Relaxed structures: Fm-3m PbF2(110) on I-42d CdSnAs2(110)

2 cells of PbF2(110) on 1 of CdSnAs2(110), with [1-12] along [1-11]; the film is strained by +3.9% and +1.7% in the plane and −2.9% along its normal. The learned potential PET-MAD placed the film on the substrate, for up to three pairs of terminations. DFT then relaxed up to 6 Å on each side of the interface, with the rest of the substrate held and the rest of the film rigid, and the same atoms of each slab alone.

The interface (22 As, 11 Cd, 36 F, 18 Pb and 11 Sn atoms), relaxed in r2SCAN+rVV10:
98
Lattice="7.3937 0 0 -2.3263 7.0182 0 0 0 53.76" pbc="T T F"
As 2.459 6.305 6.719
As -0.15 2.714 6.988
Sn 6.97 0.182 7.579
Cd 2.219 3.846 7.575
Cd 1.462 6.981 9.107
Sn 6.2 3.55 9.237
As 3.746 2.615 9.31
As -1.072 6.177 9.269
As 0.027 2.658 11.408
Sn 2.511 3.5 11.437
As 2.559 6.132 11.409
Cd 7.38 0.013 11.456
Sn 3.697 0 13.587
As 3.737 2.616 13.568
Cd -1.163 3.509 13.587
As -1.1 6.157 13.606
As 2.597 6.157 15.732
Sn 0 0 15.751
As 0.04 2.616 15.771
Cd 2.534 3.509 15.751
Cd 3.697 0 17.915
As 3.76 2.648 17.935
Sn -1.163 3.509 17.915
As -1.123 6.125 17.896
Cd 0 0 20.079
As 0.063 2.648 20.06
Sn 2.534 3.509 20.079
As 2.574 6.125 20.099
Sn 3.697 0 22.243
As 3.737 2.616 22.224
Cd -1.163 3.509 22.243
As -1.1 6.157 22.263
As 0.021 2.616 24.43
Cd 2.519 3.508 24.387
As 2.602 6.159 24.389
Sn -2.312 7.013 24.407
As -1.043 6.113 26.517
As 3.725 2.596 26.562
Sn 6.18 3.501 26.552
Cd 1.499 6.955 26.663
Sn 2.313 3.729 28.433
Cd 7.235 0.058 28.478
As -0.045 2.7 28.738
As 2.518 6.192 28.955
F 3.024 2.987 30.219
F -1.755 6.666 30.617
Pb 3.066 0.351 30.984
Pb 5.635 3.973 30.96
F 5.152 1.618 31.396
F 0.293 5.059 31.435
Pb 6.725 0.465 32.791
F -0.498 3.012 32.828
Pb 1.881 3.937 32.86
F 2.026 6.487 32.871
F 1.795 1.341 33.035
F 4.399 4.805 32.954
F 5.619 1.265 34.847
F 0.798 4.711 34.794
Pb 3.072 0.428 34.908
F 3.225 2.99 34.946
Pb 5.611 3.921 34.905
F -1.597 6.458 34.98
Pb 6.808 0.391 36.922
F 1.87 1.293 36.917
F -0.505 3.004 36.92
Pb 1.948 3.9 36.922
F 4.404 4.802 36.917
F 2.028 6.513 36.92
Pb 3.111 0.391 38.944
F 5.567 1.293 38.939
F 3.192 3.004 38.943
Pb 5.645 3.9 38.944
F 0.707 4.802 38.939
F -1.668 6.513 38.943
Pb 6.808 0.391 40.966
F 1.87 1.293 40.962
F -0.505 3.004 40.965
Pb 1.948 3.9 40.966
F 4.404 4.802 40.962
F 2.028 6.513 40.965
Pb 3.112 0.385 42.955
F 5.558 1.298 42.975
F 3.217 2.999 42.963
Pb 5.645 3.894 42.955
F 0.698 4.807 42.975
F -1.643 6.508 42.963
Pb 6.797 0.369 45.145
F 1.931 1.221 45.116
F -0.571 3.032 45.111
Pb 1.937 3.879 45.145
F 4.464 4.731 45.116
F 1.963 6.541 45.111
F 5.528 1.376 46.891
F 3.288 2.996 46.91
F 0.668 4.885 46.891
F -1.572 6.505 46.91
Pb 3.013 0.246 46.959
Pb 5.547 3.755 46.959

The strained slab of Fm-3m PbF2(110) alone (36 F and 18 Pb atoms), relaxed in r2SCAN+rVV10:
54
Lattice="7.3937 0 0 -2.3263 7.0182 0 0 0 30.24" pbc="T T F"
Pb 3.013 0.268 7.137
Pb 5.546 3.776 7.139
F 5.526 1.391 7.203
F 3.285 3.004 7.187
F 0.666 4.899 7.202
F -1.573 6.51 7.186
Pb 6.796 0.383 8.943
Pb 1.936 3.892 8.944
F 1.921 1.239 8.963
F -0.578 3.031 8.958
F 4.448 4.753 8.962
F 1.951 6.545 8.96
Pb 3.104 0.406 11.128
F 5.546 1.319 11.105
F 3.202 3.008 11.109
Pb 5.638 3.915 11.123
F 0.69 4.824 11.109
F -1.655 6.512 11.105
Pb 6.799 0.405 13.099
F 1.861 1.306 13.095
F -0.515 3.018 13.098
Pb 1.939 3.914 13.099
F 4.395 4.816 13.095
F 2.019 6.527 13.098
Pb 3.102 0.405 15.122
F 5.558 1.306 15.117
F 3.182 3.018 15.12
Pb 5.636 3.914 15.122
F 0.698 4.816 15.117
F -1.678 6.527 15.12
Pb 6.799 0.405 17.144
F 1.861 1.306 17.139
F -0.515 3.018 17.143
Pb 1.939 3.914 17.144
F 4.395 4.816 17.139
F 2.019 6.527 17.143
Pb 3.102 0.399 19.133
F 3.208 3.013 19.141
Pb 5.636 3.908 19.133
F -1.653 6.522 19.141
F 5.548 1.312 19.153
F 0.688 4.821 19.153
Pb 6.787 0.383 21.323
F 1.921 1.235 21.294
F -0.58 3.046 21.288
Pb 1.927 3.893 21.323
F 4.455 4.745 21.294
F 1.953 6.555 21.288
Pb 3.004 0.26 23.137
F 5.518 1.389 23.068
F 3.278 3.01 23.088
Pb 5.537 3.769 23.137
F 0.658 4.899 23.068
F -1.582 6.519 23.088
